Relaxed structures: Na2CdSiSe4

In Na2CdSiSe4, every Cd atom was replaced by Mg, Ca or Zn. Each began in the structure of Na2CdSiSe4, and the atoms and the lattice relaxed within its symmetry.

Na2CdSiSe4 (I-42m), relaxed in N12 (VASP):
{"group": "I-42m", "cell": {"a": 7.53, "c": 6.622}, "sites": [["Cd", "2a", 0, 0, 0], ["Na", "4c", 0, 0.5, 0], ["Se", "8i", 0.1715, 0.1715, 0.7058], ["Si", "2b", 0, 0, 0.5]]}

Na2CdSiSe4 (I-42m), relaxed in PBEsol+D4 (our DFT code):
{"group": "I-42m", "cell": {"a": 7.381, "c": 6.582}, "sites": [["Cd", "2a", 0, 0, 0], ["Na", "4c", 0, 0.5, 0], ["Se", "8i", 0.1766, 0.1766, 0.7086], ["Si", "2b", 0, 0, 0.5]]}

Na2CdSiSe4 (I-42m), relaxed in r2SCAN+D3(BJ) (our DFT code):
{"group": "I-42m", "cell": {"a": 7.46, "c": 6.664}, "sites": [["Cd", "2a", 0, 0, 0], ["Na", "4c", 0, 0.5, 0], ["Se", "8i", 0.1738, 0.1738, 0.7061], ["Si", "2b", 0, 0, 0.5]]}

Na2MgSiSe4 (I-42m), relaxed in PBEsol (VASP):
{"group": "I-42m", "cell": {"a": 7.464, "c": 6.501}, "sites": [["Mg", "2a", 0, 0, 0], ["Na", "4c", 0, 0.5, 0], ["Se", "8i", 0.1734, 0.1734, 0.7143], ["Si", "2b", 0, 0, 0.5]]}

Na2MgSiSe4 (I-42m), relaxed in N12 (VASP):
{"group": "I-42m", "cell": {"a": 7.502, "c": 6.456}, "sites": [["Mg", "2a", 0, 0, 0], ["Na", "4c", 0, 0.5, 0], ["Se", "8i", 0.1702, 0.1702, 0.7143], ["Si", "2b", 0, 0, 0.5]]}

Na2MgSiSe4 (I-42m), relaxed in PBEsol+D4 (our DFT code):
{"group": "I-42m", "cell": {"a": 7.371, "c": 6.463}, "sites": [["Mg", "2a", 0, 0, 0], ["Na", "4c", 0, 0.5, 0], ["Se", "8i", 0.1754, 0.1754, 0.7146], ["Si", "2b", 0, 0, 0.5]]}

Na2CaSiSe4 (I-42m), relaxed in PBEsol (VASP):
{"group": "I-42m", "cell": {"a": 7.252, "c": 7.092}, "sites": [["Ca", "2a", 0, 0, 0], ["Na", "4c", 0, 0.5, 0], ["Se", "8i", 0.183, 0.183, 0.6876], ["Si", "2b", 0, 0, 0.5]]}

Na2CaSiSe4 (I-42m), relaxed in N12 (VASP):
{"group": "I-42m", "cell": {"a": 7.316, "c": 7.05}, "sites": [["Ca", "2a", 0, 0, 0], ["Na", "4c", 0, 0.5, 0], ["Se", "8i", 0.1791, 0.1791, 0.687], ["Si", "2b", 0, 0, 0.5]]}

Na2ZnSiSe4 (I-42m), relaxed in r2SCAN (our DFT code):
{"group": "I-42m", "cell": {"a": 7.569, "c": 6.348}, "sites": [["Na", "4c", 0, 0.5, 0], ["Se", "8i", 0.1671, 0.1671, 0.7263], ["Si", "2b", 0, 0, 0.5], ["Zn", "2a", 0, 0, 0]]}

Na2ZnSiSe4 (I-42m), relaxed in PBEsol (VASP):
{"group": "I-42m", "cell": {"a": 7.479, "c": 6.289}, "sites": [["Na", "4c", 0, 0.5, 0], ["Se", "8i", 0.1703, 0.1703, 0.7281], ["Si", "2b", 0, 0, 0.5], ["Zn", "2a", 0, 0, 0]]}

Na2ZnSiSe4 (I-42m), relaxed in N12 (VASP):
{"group": "I-42m", "cell": {"a": 7.524, "c": 6.275}, "sites": [["Na", "4c", 0, 0.5, 0], ["Se", "8i", 0.1673, 0.1673, 0.7259], ["Si", "2b", 0, 0, 0.5], ["Zn", "2a", 0, 0, 0]]}

Na2ZnSiSe4 (I-42m), relaxed in PBEsol+D4 (our DFT code):
{"group": "I-42m", "cell": {"a": 7.383, "c": 6.241}, "sites": [["Na", "4c", 0, 0.5, 0], ["Se", "8i", 0.1723, 0.1723, 0.7286], ["Si", "2b", 0, 0, 0.5], ["Zn", "2a", 0, 0, 0]]}

Na2ZnSiSe4 (I-42m), relaxed in r2SCAN+D3(BJ) (our DFT code):
{"group": "I-42m", "cell": {"a": 7.468, "c": 6.304}, "sites": [["Na", "4c", 0, 0.5, 0], ["Se", "8i", 0.1693, 0.1693, 0.7268], ["Si", "2b", 0, 0, 0.5], ["Zn", "2a", 0, 0, 0]]}

Na2MgSiSe4 (I-42m), held on the lattice of Na2CdSiSe4, relaxed in r2SCAN (our DFT code):
{"group": "I-42m", "cell": {"a": 7.564, "c": 6.707}, "sites": [["Mg", "2a", 0, 0, 0], ["Na", "4c", 0, 0.5, 0], ["Se", "8i", 0.1686, 0.1686, 0.7121], ["Si", "2b", 0, 0, 0.5]]}

Na2MgSiSe4 (I-42m), held on the lattice of Na2CdSiSe4, relaxed in PBEsol (VASP):
{"group": "I-42m", "cell": {"a": 7.48, "c": 6.633}, "sites": [["Mg", "2a", 0, 0, 0], ["Na", "4c", 0, 0.5, 0], ["Se", "8i", 0.1721, 0.1721, 0.7129], ["Si", "2b", 0, 0, 0.5]]}

Na2MgSiSe4 (I-42m), held on the lattice of Na2CdSiSe4, relaxed in N12 (VASP):
{"group": "I-42m", "cell": {"a": 7.53, "c": 6.622}, "sites": [["Mg", "2a", 0, 0, 0], ["Na", "4c", 0, 0.5, 0], ["Se", "8i", 0.1684, 0.1684, 0.7125], ["Si", "2b", 0, 0, 0.5]]}

Na2MgSiSe4 (I-42m), held on the lattice of Na2CdSiSe4, relaxed in PBEsol+D4 (our DFT code):
{"group": "I-42m", "cell": {"a": 7.381, "c": 6.582}, "sites": [["Mg", "2a", 0, 0, 0], ["Na", "4c", 0, 0.5, 0], ["Se", "8i", 0.1743, 0.1743, 0.7132], ["Si", "2b", 0, 0, 0.5]]}
